Relaxed structures from a DFT study of interstitial H in amorphous In-Ga-Zn oxide (In:Ga:Zn = 1:4:1)

They can include metastable forms and reference structures, such as a clean host or a free molecule. Learned potentials proposed many of the starting structures, and made any amorphous part.

A periodic cell (Ga48HIn12O102Zn12, charge -1), relaxed in HSE06:
175
Lattice="12.8583 0 0 0 12.8583 0 0 0 12.8583" pbc="T T T"
O 0.763 7.402 0.031
O 2.616 10.919 0.036
Ga 11.887 8.124 0.13
Ga 6.114 10.213 0.16
Ga 9.662 2.425 0.269
Ga 6.52 6.753 0.338
In 1.722 12.809 0.251
Ga 3.427 5.208 0.541
O 7.451 11.486 0.617
O 5.979 1.215 0.716
O 8.168 5.883 0.666
O 11.025 6.436 0.667
O 11.18 1.551 0.801
Zn 11.653 12.378 0.81
O 1.48 2.03 0.862
O 6.701 8.56 0.911
O 4.085 3.511 1.053
Ga 4.963 12.518 1.288
Zn 7.083 4.338 1.529
Ga 8.998 11.396 1.636
O 8.636 2.878 1.74
O 5.085 10.667 1.677
O 3.372 0.499 1.79
In 12.584 2.688 1.802
O 2.037 8.888 1.777
O 0.479 12.229 1.838
Ga 2.891 2.48 2.046
O 5.997 6.033 1.988
O 11.79 8.75 1.988
O 3.064 5.965 2.237
Zn 7.063 1.541 2.383
Ga 11.337 5.947 2.391
Zn 3.59 9.758 2.371
O 10.57 11.993 2.501
O 11.152 4.128 2.601
Ga 0.61 8.181 2.641
O 8.866 9.713 2.57
O 1.472 3.659 2.811
O 0.226 6.36 2.854
In 6.862 8.802 2.955
O 8.222 12.783 3
O 6.43 3.202 3.067
Ga 4.647 6.495 3.094
O 5.615 0.065 3.203
Ga 9.487 3.514 3.239
Ga 10.367 8.85 3.174
Ga 1.723 5.392 3.417
O 10.151 7.006 3.404
Ga 0.294 0.038 3.477
O 4.692 8.334 3.472
O 11.912 1.416 3.554
Ga 10.037 0.47 3.69
O 3.665 2.48 3.857
In 3.7 0.161 4.008
O 3.384 10.774 4.143
Ga 6.934 11.998 4.087
O 1.752 0.69 4.349
Ga 5.173 3.536 4.271
O 8.58 4.66 4.272
O 0.711 8.772 4.323
O 9.512 2.099 4.416
O 6.357 10.273 4.398
O 4.693 5.302 4.495
Ga 8.759 6.4 4.482
O 7.29 7.506 4.523
Zn 1.557 10.431 4.722
O 12.842 11.661 4.846
Zn 1.786 2.605 4.876
H 0.518 3.668 5.011
O 10.654 9.313 5.022
Ga 4.673 9.597 5.041
O 2.155 6.152 5.062
Zn 11.995 2.684 5.154
O 9.986 12.314 5.299
Ga 11.24 10.99 5.437
O 7.234 12.467 5.872
O 4.513 0.494 5.957
O 10.944 4.081 5.974
Zn 9.227 3.183 6.118
In 1.142 7.744 6.078
O 5.403 3.176 6.16
O 9.164 7.027 6.201
In 3.891 6.052 6.318
O 12.093 6.954 6.321
O 4.511 8.15 6.297
Ga 10.642 8.028 6.481
O 1.663 9.791 6.546
O 12.426 1.573 6.662
O 2.31 2.489 6.731
O 4.568 10.691 6.68
Ga 4.025 2.031 6.821
In 7.233 7.514 6.784
Ga 5.637 12.187 6.797
Ga 8.881 12.71 6.763
In 0.362 12.654 6.994
Ga 11.726 5.253 7.094
O 5.878 5.967 7.056
O 11.782 11.163 7.201
O 8.182 4.307 7.281
Ga 6.38 4.209 7.366
O 9.207 1.499 7.456
Ga 2.853 10.706 7.538
O 0.53 4.784 7.681
O 2.231 12.389 7.718
O 2.13 7.188 7.814
O 9.048 11.286 7.944
O 3.59 4.826 8.041
O 6.573 9.15 7.981
In 0.598 2.726 8.129
Ga 4.774 8.671 8.094
O 10.558 8.713 8.18
O 10.635 5.891 8.432
Ga 10.659 10.514 8.483
O 6.304 12.368 8.482
O 4.446 1.909 8.605
Ga 1.941 5.426 8.672
Ga 9 5.146 8.849
O 7.762 6.62 8.799
O 3.341 9.551 8.884
Ga 9.975 2.162 9
O 11.497 3.149 8.984
O 0.471 0.797 9.166
O 5.917 4.088 9.239
In 7.449 10.701 9.213
Ga 3.99 3.535 9.435
Zn 5.924 6.01 9.419
O 4.643 7.391 9.447
Ga 1.988 8.222 9.546
Ga 5.279 0.597 9.617
O 2.021 3.542 9.623
O 8.843 3.472 9.73
Ga 2.098 12.832 9.695
In 11.383 7.379 9.82
O 0.218 8.747 9.786
O 3.916 12.274 9.753
O 2.03 6.43 10.225
O 11.083 10.913 10.191
O 1.579 11.128 10.201
O 10.57 0.913 10.308
Ga 8.081 7.508 10.434
O 8.391 9.282 10.398
Zn 7.221 3.237 10.711
O 9.359 6.212 10.746
Ga 12.413 1.05 10.803
Zn 11.581 3.971 10.78
Ga 12.822 10.568 10.838
O 7.938 12.044 10.752
O 6.189 1.466 10.92
O 12.25 5.768 10.853
In 3.681 10.757 11.124
O 2.252 0.997 11.301
O 3.929 3.188 11.28
O 6.552 6.971 11.305
Ga 4.589 7.791 11.278
O 2.824 8.685 11.338
O 0.047 2.688 11.445
O 5.367 9.498 11.448
Ga 9.552 12.68 11.382
Ga 1.942 2.901 11.495
Zn 9.832 9.95 11.525
O 10.713 8.295 11.614
Ga 0.977 6.04 11.688
O 12.683 12.47 11.905
Ga 6.93 0.138 12.164
O 10.209 3.92 12.243
O 5.272 11.975 12.285
O 8.625 1.112 12.363
O 6.62 3.805 12.458
O 1.892 4.654 12.493
Ga 9.653 5.66 12.504
O 12.84 9.797 12.509
Ga 5.199 2.686 12.561
O 4.472 6.525 12.636
Ga 1.72 9.198 12.829
O 10.032 11.456 12.754

A periodic cell (Ga48HIn12O102Zn12, charge +1), relaxed in r2SCAN:
175
Lattice="12.8583 0 0 0 12.8583 0 0 0 12.8583" pbc="T T T"
Ga 1.718 9.183 0.02
O 0.755 7.406 0.055
Ga 11.876 8.134 0.148
Ga 6.144 10.146 0.145
O 2.665 10.867 0.123
Ga 9.522 2.389 0.225
In 1.722 12.746 0.323
Ga 6.492 6.7 0.361
Ga 3.41 5.164 0.608
O 7.434 11.47 0.614
O 5.956 1.18 0.743
O 8.152 5.84 0.717
O 11.04 6.417 0.677
O 10.988 1.417 0.77
O 6.707 8.496 0.908
Zn 11.664 12.238 0.868
O 4.076 3.423 1.008
In 12.387 2.85 1.11
Ga 5.021 12.434 1.323
O 1.36 2.042 1.494
Zn 7 4.297 1.523
O 8.54 2.881 1.696
O 5.155 10.582 1.718
Ga 8.976 11.394 1.654
O 3.386 0.395 1.81
O 2.023 8.845 1.836
O 0.525 12.115 1.9
Ga 3.091 2.275 2.035
O 5.892 5.942 1.979
O 11.751 8.776 1.988
Zn 3.6 9.72 2.338
Zn 7.037 1.504 2.414
O 2.983 5.756 2.363
Ga 11.312 5.951 2.418
O 10.568 11.936 2.522
O 11.15 4.087 2.587
O 8.811 9.715 2.582
Ga 0.552 8.214 2.689
O 0.19 6.39 2.892
In 6.817 8.818 2.959
O 8.22 12.781 2.986
O 6.42 3.176 3.1
Ga 4.584 6.45 3.135
O 5.612 0.026 3.238
Ga 9.388 3.504 3.178
Ga 10.327 8.872 3.178
Ga 0.307 0.174 3.41
O 10.125 7.016 3.406
O 4.662 8.296 3.494
O 11.844 1.415 3.579
Ga 10.085 0.499 3.673
Ga 1.632 5.488 3.661
O 3.663 2.438 3.828
O 0.941 3.823 3.929
In 3.704 0.056 4.077
O 3.392 10.742 4.127
Ga 6.973 11.986 4.12
Ga 5.181 3.524 4.314
O 8.639 4.656 4.335
O 9.428 2.112 4.373
O 0.597 8.829 4.371
Zn 12.028 3.156 4.483
O 4.66 5.268 4.55
Ga 8.741 6.419 4.492
O 7.252 7.49 4.528
O 6.357 10.269 4.46
O 1.727 0.579 4.576
Zn 1.538 10.45 4.591
O 12.792 11.659 4.711
Zn 1.93 2.565 4.905
O 10.591 9.331 5.027
Ga 4.67 9.59 5.07
O 2.216 6.402 5.152
O 9.967 12.338 5.274
Ga 11.213 11.006 5.396
O 11.128 4.059 5.897
O 7.253 12.514 5.9
O 4.493 0.496 6.001
Zn 9.332 3.254 6.029
O 5.395 3.151 6.19
O 9.165 7.019 6.222
In 1.129 7.917 6.175
O 12.105 7.006 6.321
In 3.924 6.101 6.366
O 4.561 8.174 6.353
Ga 10.626 8.061 6.478
O 1.654 10.001 6.519
O 12.499 1.592 6.561
In 0.586 12.587 6.588
H 11.543 1.524 6.738
O 4.563 10.723 6.705
O 2.273 2.485 6.752
In 7.223 7.553 6.78
Ga 5.665 12.2 6.821
Ga 8.922 12.73 6.765
Ga 4.009 2.025 6.875
Ga 11.775 5.301 7.053
O 5.923 5.941 7.065
O 11.818 11.288 7.142
Ga 6.449 4.184 7.342
O 8.262 4.242 7.295
O 9.493 1.495 7.412
O 0.571 4.793 7.643
Ga 2.871 10.809 7.6
O 2.209 12.493 7.797
O 2.089 7.275 7.901
O 6.592 9.187 8.001
O 9.084 11.321 7.962
O 3.567 4.87 8.072
Ga 4.789 8.746 8.144
In 0.622 2.746 8.175
O 10.611 8.768 8.177
O 10.666 5.862 8.424
Ga 10.742 10.592 8.452
O 6.293 12.397 8.518
O 4.385 1.942 8.655
Ga 1.915 5.483 8.701
O 7.785 6.623 8.809
Ga 9.018 5.148 8.861
O 3.343 9.621 8.927
Ga 9.992 2.159 9.063
O 11.544 3.128 9.058
O 5.962 4.086 9.215
In 7.484 10.695 9.224
O 0.51 0.976 9.367
Ga 4.027 3.616 9.432
Zn 5.922 6.025 9.361
O 4.634 7.405 9.442
Ga 5.245 0.614 9.629
Ga 2.014 8.236 9.611
O 1.982 3.591 9.662
Ga 2.06 0.044 9.793
O 8.885 3.475 9.793
In 11.382 7.394 9.804
O 0.235 8.771 9.815
O 3.859 12.335 9.821
O 11.108 10.936 10.199
O 2.071 6.42 10.29
O 1.574 11.194 10.31
O 10.576 0.946 10.4
O 8.377 9.251 10.448
Ga 8.065 7.476 10.478
Zn 7.216 3.264 10.7
O 7.926 12.04 10.75
Zn 11.565 4.009 10.79
O 12.279 5.768 10.835
O 9.355 6.164 10.779
Ga 12.827 10.494 10.824
Ga 12.388 1.102 10.947
O 6.116 1.489 10.96
In 3.685 10.748 11.151
O 3.953 3.331 11.266
O 6.517 6.904 11.322
Ga 4.585 7.749 11.297
O 2.822 8.684 11.366
O 5.377 9.46 11.438
Ga 9.544 12.658 11.41
O 2.29 1.104 11.51
Ga 2.009 2.991 11.466
Zn 9.831 9.938 11.522
O 10.723 8.284 11.609
Ga 0.983 6.044 11.726
O 0.029 2.748 11.771
O 12.704 12.535 12.034
Ga 6.892 0.099 12.16
O 8.527 1.111 12.288
O 5.251 11.931 12.301
O 10.333 3.902 12.39
Ga 5.219 2.631 12.49
O 6.626 3.785 12.453
O 12.839 9.819 12.543
O 1.827 4.614 12.596
Ga 9.642 5.649 12.551
O 4.401 6.513 12.688
O 10.021 11.428 12.762

A periodic cell (Ga48HIn12O102Zn12, charge +1), relaxed in HSE06:
175
Lattice="12.8583 0 0 0 12.8583 0 0 0 12.8583" pbc="T T T"
O 0.757 7.401 0.045
Ga 1.72 9.19 0.011
Ga 11.883 8.126 0.136
O 2.65 10.879 0.107
Ga 9.503 2.41 0.228
Ga 6.13 10.157 0.167
In 1.705 12.744 0.326
Ga 6.488 6.722 0.365
Ga 3.419 5.168 0.609
O 7.433 11.468 0.614
O 5.947 1.179 0.743
O 8.139 5.856 0.706
O 11.025 6.425 0.675
O 10.959 1.455 0.808
O 6.692 8.51 0.938
Zn 11.651 12.267 0.877
O 4.068 3.42 0.997
In 12.39 2.843 1.087
Ga 5 12.446 1.317
O 1.351 2.079 1.521
Zn 6.986 4.304 1.514
O 8.529 2.907 1.695
O 5.129 10.606 1.714
Ga 8.968 11.393 1.657
O 3.374 0.405 1.81
O 2.029 8.845 1.819
O 0.519 12.142 1.912
Ga 3.087 2.28 2.036
O 5.878 5.945 1.968
O 11.761 8.765 1.98
Zn 7.025 1.51 2.418
O 2.989 5.753 2.366
Ga 11.32 5.954 2.408
Zn 3.605 9.707 2.36
O 10.549 11.952 2.519
O 11.159 4.091 2.571
O 8.823 9.71 2.582
Ga 0.564 8.206 2.673
O 0.199 6.384 2.877
In 6.834 8.815 2.978
O 8.205 12.776 2.995
O 6.415 3.182 3.107
Ga 4.587 6.449 3.136
O 5.596 0.03 3.245
Ga 9.396 3.508 3.167
Ga 10.339 8.869 3.169
Ga 0.308 0.18 3.428
O 10.138 7.017 3.404
O 4.675 8.292 3.499
O 11.838 1.4 3.626
Ga 10.079 0.502 3.68
Ga 1.637 5.487 3.662
O 3.662 2.446 3.826
O 0.949 3.837 3.971
In 3.701 0.051 4.08
O 3.39 10.739 4.139
Ga 6.958 11.994 4.124
Ga 5.174 3.528 4.315
O 8.671 4.669 4.325
O 9.418 2.117 4.357
O 0.63 8.802 4.356
O 6.352 10.273 4.448
Zn 12.029 3.175 4.466
Ga 8.757 6.427 4.493
O 7.27 7.495 4.534
O 1.737 0.573 4.576
O 4.666 5.274 4.553
Zn 1.533 10.438 4.605
O 12.8 11.661 4.729
Zn 1.94 2.556 4.916
O 10.619 9.33 5.016
Ga 4.673 9.589 5.071
O 2.227 6.392 5.153
O 9.957 12.331 5.275
Ga 11.212 11.012 5.393
O 11.134 4.052 5.906
O 7.245 12.501 5.911
O 4.492 0.491 6.003
Zn 9.33 3.265 6.016
O 5.392 3.156 6.188
O 9.17 7.041 6.217
In 1.138 7.895 6.165
O 12.114 7 6.328
In 3.932 6.106 6.364
O 4.555 8.176 6.353
Ga 10.643 8.062 6.471
O 1.65 9.965 6.521
O 12.51 1.58 6.596
In 0.57 12.581 6.605
O 4.557 10.718 6.705
H 11.556 1.526 6.754
O 2.282 2.477 6.767
In 7.236 7.548 6.789
Ga 5.656 12.193 6.827
Ga 8.919 12.727 6.766
Ga 4.018 2.023 6.874
Ga 11.78 5.295 7.057
O 5.926 5.953 7.062
O 11.809 11.287 7.136
Ga 6.439 4.193 7.34
O 8.249 4.243 7.285
O 9.488 1.484 7.423
Ga 2.86 10.787 7.59
O 0.565 4.783 7.665
O 2.182 12.456 7.805
O 2.102 7.259 7.886
O 6.598 9.18 7.996
O 9.083 11.319 7.963
O 3.576 4.865 8.062
Ga 4.795 8.746 8.137
In 0.63 2.744 8.188
O 10.627 8.763 8.167
O 10.664 5.853 8.423
Ga 10.739 10.584 8.443
O 6.265 12.364 8.531
O 4.412 1.937 8.647
Ga 1.929 5.476 8.689
Ga 9.012 5.141 8.845
O 7.787 6.615 8.812
O 3.346 9.613 8.917
Ga 9.996 2.154 9.066
O 11.551 3.111 9.073
O 5.957 4.096 9.207
In 7.493 10.697 9.222
O 0.516 0.985 9.382
Ga 4.03 3.604 9.424
Zn 5.923 6.033 9.366
O 4.641 7.419 9.448
Ga 5.233 0.601 9.636
Ga 2.039 8.216 9.595
O 1.997 3.585 9.657
Ga 2.039 0.029 9.813
O 8.878 3.474 9.772
In 11.377 7.376 9.8
O 0.251 8.728 9.784
O 3.837 12.341 9.845
O 11.137 10.914 10.179
O 2.08 6.412 10.275
O 1.558 11.183 10.321
O 10.571 0.946 10.41
O 8.381 9.254 10.432
Ga 8.066 7.48 10.474
Zn 7.206 3.249 10.684
Zn 11.561 4.021 10.793
O 12.29 5.775 10.83
O 9.359 6.182 10.781
Ga 12.837 10.403 10.772
O 7.93 12.04 10.751
Ga 12.386 1.117 10.952
O 6.115 1.474 10.956
In 3.681 10.751 11.16
O 3.96 3.306 11.254
O 6.522 6.929 11.327
Ga 4.585 7.759 11.301
O 2.819 8.686 11.358
Ga 9.531 12.676 11.426
O 2.273 1.107 11.525
Ga 2.019 2.991 11.463
O 5.359 9.467 11.468
Zn 9.846 9.947 11.502
O 10.747 8.295 11.588
Ga 0.996 6.048 11.712
O 0.026 2.767 11.777
O 12.699 12.6 12.08
Ga 6.888 0.095 12.162
O 8.517 1.121 12.297
O 5.251 11.936 12.303
O 6.626 3.774 12.443
O 10.303 3.913 12.374
Ga 5.22 2.628 12.488
Ga 9.628 5.657 12.549
O 12.847 9.806 12.514
O 1.85 4.624 12.575
O 4.405 6.514 12.68
O 10.012 11.436 12.756

A periodic cell (Ga48HIn12O102Zn12, charge +1), relaxed in r2SCAN:
175
Lattice="12.8583 0 0 0 12.8583 0 0 0 12.8583" pbc="T T T"
Ga 11.848 8.116 0.14
Ga 6.169 10.157 0.093
O 2.678 10.875 0.065
Ga 9.574 2.52 0.216
Ga 6.476 6.718 0.327
In 1.762 12.767 0.34
Ga 3.431 5.171 0.557
O 7.479 11.47 0.585
O 6.03 1.187 0.675
O 11.248 1.826 0.672
O 8.135 5.858 0.681
O 10.981 6.469 0.659
O 6.742 8.513 0.86
Zn 11.94 11.465 0.882
O 4.117 3.434 0.953
Ga 5.097 12.439 1.243
O 1.44 1.987 1.316
Zn 7.022 4.311 1.485
Ga 9.031 11.388 1.599
O 3.472 0.401 1.713
O 8.608 2.855 1.738
O 5.168 10.591 1.66
O 2.033 8.845 1.787
O 5.89 5.955 1.944
Ga 3.135 2.275 1.982
In 12.554 2.826 2.019
O 11.746 8.84 1.976
O 0.697 11.877 1.974
O 2.978 5.779 2.299
Zn 3.594 9.759 2.295
Zn 7.066 1.518 2.352
Ga 11.274 6 2.4
O 10.649 11.894 2.465
O 11.03 4.194 2.605
O 8.818 9.741 2.577
Ga 0.566 8.242 2.666
O 0.172 6.42 2.832
In 6.818 8.824 2.914
O 6.442 3.188 3.043
O 8.286 12.79 2.975
Ga 4.573 6.47 3.081
O 5.681 0.035 3.169
Ga 9.387 3.539 3.242
Ga 10.317 8.892 3.195
O 10.095 7.043 3.407
O 4.66 8.314 3.441
Ga 0.356 12.849 3.422
O 11.925 1.327 3.481
Ga 10.08 0.413 3.624
O 0.948 3.731 3.602
Ga 1.608 5.451 3.557
O 3.683 2.451 3.766
In 3.758 0.073 3.994
O 3.41 10.752 4.092
Ga 7.003 11.985 4.09
Ga 5.181 3.544 4.242
O 0.625 8.855 4.343
O 1.801 0.584 4.396
O 9.651 2.114 4.416
O 8.546 4.64 4.376
O 6.367 10.277 4.42
O 4.657 5.287 4.492
Ga 8.716 6.409 4.49
O 7.238 7.498 4.489
Zn 1.576 10.473 4.647
Zn 1.802 2.52 4.846
O 12.821 11.674 4.837
O 10.595 9.341 5.042
Ga 4.674 9.596 5.023
Zn 11.678 2.526 5.087
O 2.146 6.316 5.1
O 10.002 12.347 5.275
Ga 11.23 10.996 5.451
O 4.523 0.489 5.93
O 11.034 4.119 5.895
O 7.265 12.512 5.872
O 5.453 3.15 6.104
Zn 9.266 3.276 6.114
In 1.11 7.883 6.129
O 9.129 7.042 6.207
In 3.89 6.095 6.299
O 12.074 7.022 6.316
O 4.546 8.178 6.302
O 12.744 1.683 6.386
Ga 10.595 8.06 6.495
O 1.654 9.955 6.534
O 2.399 2.704 6.627
In 7.179 7.575 6.734
O 4.566 10.718 6.673
Ga 4.05 2.038 6.769
Ga 5.666 12.199 6.789
In 0.469 12.645 6.798
Ga 8.921 12.755 6.757
O 5.885 5.958 7.01
Ga 11.747 5.307 7.056
O 11.783 11.26 7.209
Ga 6.414 4.202 7.293
O 8.212 4.33 7.268
O 9.358 1.518 7.468
O 0.574 4.86 7.594
Ga 2.869 10.825 7.557
O 2.105 7.29 7.85
O 2.259 12.515 7.774
O 9.047 11.322 7.93
In 0.636 2.799 8.028
O 6.574 9.203 7.972
O 3.616 4.934 8.068
Ga 4.766 8.775 8.092
O 10.552 8.769 8.197
O 10.63 5.897 8.398
Ga 10.663 10.583 8.483
O 6.253 12.375 8.508
O 4.438 1.93 8.556
Ga 1.939 5.495 8.655
Ga 8.982 5.182 8.825
O 7.725 6.638 8.763
O 11.545 3.192 8.898
O 3.337 9.657 8.908
O 0.403 0.805 9.003
Ga 10.044 2.178 9.063
O 5.954 4.09 9.171
In 7.449 10.732 9.207
Zn 5.837 6.027 9.252
Ga 4.027 3.579 9.356
O 4.606 7.443 9.401
H 12.431 0.801 9.515
O 2.023 3.547 9.533
Ga 5.228 0.628 9.617
Ga 2.016 8.242 9.563
O 8.882 3.494 9.711
Ga 1.99 0.031 9.805
In 11.323 7.388 9.796
O 0.216 8.757 9.79
O 3.824 12.374 9.843
O 2.046 6.432 10.242
O 11.06 10.985 10.218
O 1.492 11.193 10.289
Ga 7.98 7.501 10.409
O 8.302 9.274 10.427
O 10.735 1.035 10.504
Zn 7.232 3.299 10.636
Zn 11.569 4.044 10.681
O 9.344 6.283 10.723
O 8.057 12.075 10.716
O 12.247 5.814 10.83
Ga 12.781 10.409 10.753
O 6.202 1.481 10.904
In 3.701 10.751 11.104
O 3.957 3.232 11.19
O 6.479 6.9 11.287
Ga 4.585 7.755 11.257
O 2.808 8.697 11.322
O 2.18 1.086 11.399
Ga 1.984 2.993 11.374
O 5.378 9.461 11.399
Ga 9.695 12.619 11.394
O 0.098 2.902 11.498
Zn 9.717 9.916 11.526
O 10.76 8.363 11.577
Ga 0.972 6.045 11.691
Ga 12.103 1.386 11.916
Ga 7.013 0.124 12.118
O 10.149 3.971 12.139
O 5.345 11.932 12.226
O 12.698 12.584 12.232
O 8.718 1.034 12.417
Ga 5.251 2.631 12.435
O 6.665 3.776 12.413
O 1.895 4.648 12.499
Ga 9.605 5.695 12.482
O 12.81 9.892 12.563
O 4.4 6.55 12.67
O 0.733 7.455 12.841
Ga 1.726 9.196 12.839
O 10.093 11.34 12.772

A periodic cell (Ga48HIn12O102Zn12, charge +1), relaxed in HSE06:
175
Lattice="12.8583 0 0 0 12.8583 0 0 0 12.8583" pbc="T T T"
O 2.656 10.894 0.039
Ga 11.85 8.111 0.132
Ga 6.155 10.164 0.115
Ga 9.571 2.531 0.218
Ga 6.476 6.736 0.331
In 1.751 12.775 0.348
Ga 3.432 5.173 0.555
O 7.476 11.467 0.588
O 6.017 1.187 0.673
O 11.248 1.857 0.673
O 8.125 5.866 0.669
O 10.969 6.476 0.661
O 4.103 3.43 0.943
O 6.727 8.524 0.892
Zn 11.934 11.482 0.87
Ga 5.079 12.447 1.235
O 1.432 1.993 1.331
Zn 7.014 4.313 1.473
Ga 9.025 11.381 1.596
O 3.464 0.408 1.713
O 8.611 2.871 1.739
O 5.14 10.61 1.653
O 2.034 8.852 1.77
O 5.884 5.957 1.934
Ga 3.128 2.275 1.983
In 12.554 2.815 2.046
O 11.752 8.826 1.974
O 0.684 11.889 1.974
Zn 7.054 1.524 2.35
O 2.986 5.779 2.299
Zn 3.6 9.742 2.32
Ga 11.284 6.003 2.394
O 10.631 11.908 2.451
O 11.042 4.199 2.601
O 8.829 9.734 2.578
Ga 0.576 8.239 2.652
O 0.182 6.419 2.821
In 6.834 8.817 2.935
O 8.274 12.789 2.985
O 6.45 3.196 3.053
Ga 4.579 6.468 3.078
O 5.67 0.037 3.174
Ga 9.404 3.541 3.235
Ga 10.328 8.887 3.191
O 10.105 7.042 3.408
O 4.674 8.308 3.447
Ga 0.361 12.85 3.429
O 11.925 1.317 3.49
Ga 10.067 0.408 3.622
O 0.959 3.734 3.601
Ga 1.612 5.45 3.553
O 3.692 2.461 3.759
In 3.76 0.065 3.995
O 3.411 10.747 4.105
Ga 6.99 11.991 4.093
Ga 5.182 3.548 4.241
O 0.659 8.831 4.332
O 1.817 0.593 4.365
O 9.657 2.115 4.406
O 8.581 4.646 4.379
O 6.362 10.279 4.407
O 4.664 5.292 4.492
Ga 8.731 6.416 4.495
O 7.256 7.502 4.5
Zn 1.573 10.461 4.664
Zn 1.822 2.52 4.839
O 12.834 11.682 4.853
O 10.624 9.344 5.033
Ga 4.678 9.595 5.029
Zn 11.653 2.489 5.123
O 2.154 6.299 5.102
O 10.001 12.346 5.274
Ga 11.237 11.006 5.447
O 4.528 0.489 5.928
O 11.042 4.106 5.916
O 7.261 12.498 5.879
O 5.449 3.161 6.105
Zn 9.248 3.326 6.091
In 1.119 7.861 6.119
O 9.138 7.063 6.205
In 3.9 6.099 6.293
O 12.083 7.015 6.321
O 4.526 8.181 6.303
O 12.754 1.67 6.404
Ga 10.614 8.064 6.487
O 1.651 9.92 6.537
O 2.401 2.684 6.628
O 4.561 10.717 6.67
Ga 4.057 2.039 6.766
In 7.199 7.568 6.753
Ga 5.659 12.194 6.792
In 0.456 12.643 6.83
Ga 8.919 12.753 6.757
O 5.887 5.976 7.013
Ga 11.75 5.304 7.063
O 11.774 11.267 7.204
Ga 6.397 4.217 7.301
O 8.194 4.335 7.277
O 9.358 1.506 7.477
O 0.57 4.853 7.61
Ga 2.861 10.8 7.551
O 2.105 7.282 7.843
O 2.24 12.479 7.778
O 9.048 11.318 7.927
In 0.639 2.8 8.029
O 6.574 9.195 7.965
O 3.618 4.927 8.05
Ga 4.768 8.762 8.089
O 10.572 8.766 8.186
O 10.631 5.894 8.404
O 4.455 1.927 8.549
Ga 10.662 10.576 8.474
O 6.232 12.35 8.515
Ga 1.95 5.495 8.643
Ga 8.983 5.18 8.828
O 7.729 6.634 8.774
O 11.553 3.177 8.907
O 3.341 9.645 8.902
O 0.413 0.814 9.012
Ga 10.046 2.178 9.062
O 5.941 4.099 9.17
In 7.459 10.736 9.199
Ga 4.023 3.57 9.348
Zn 5.846 6.034 9.275
O 4.611 7.447 9.413
H 12.445 0.816 9.52
O 2.032 3.541 9.524
Ga 5.218 0.619 9.618
Ga 2.021 8.235 9.555
O 8.878 3.492 9.702
Ga 1.978 0.019 9.824
In 11.328 7.383 9.796
O 0.221 8.736 9.78
O 3.811 12.377 9.86
O 2.046 6.43 10.229
O 11.075 10.967 10.2
O 1.478 11.182 10.281
Ga 7.985 7.508 10.412
O 8.303 9.281 10.409
O 10.726 1.039 10.519
Zn 7.222 3.279 10.624
Zn 11.576 4.05 10.685
O 9.344 6.293 10.728
Ga 12.781 10.376 10.736
O 8.054 12.075 10.718
O 12.253 5.821 10.829
O 6.196 1.469 10.9
In 3.698 10.753 11.11
O 3.956 3.21 11.179
O 6.485 6.926 11.295
Ga 4.576 7.764 11.265
O 2.801 8.701 11.318
O 2.168 1.084 11.407
Ga 1.986 2.99 11.364
O 5.357 9.465 11.432
Ga 9.674 12.641 11.411
O 0.104 2.904 11.492
Zn 9.735 9.925 11.497
O 10.77 8.366 11.566
Ga 0.98 6.052 11.682
Ga 12.1 1.402 11.924
Ga 7.003 0.12 12.119
O 10.134 3.976 12.133
O 5.346 11.936 12.229
O 12.699 12.61 12.25
O 8.702 1.049 12.424
Ga 5.244 2.631 12.432
O 6.658 3.765 12.405
O 1.91 4.658 12.479
Ga 9.599 5.699 12.48
O 12.805 9.89 12.55
O 4.404 6.546 12.661
O 0.73 7.458 12.833
Ga 1.72 9.211 12.83
O 10.081 11.348 12.761
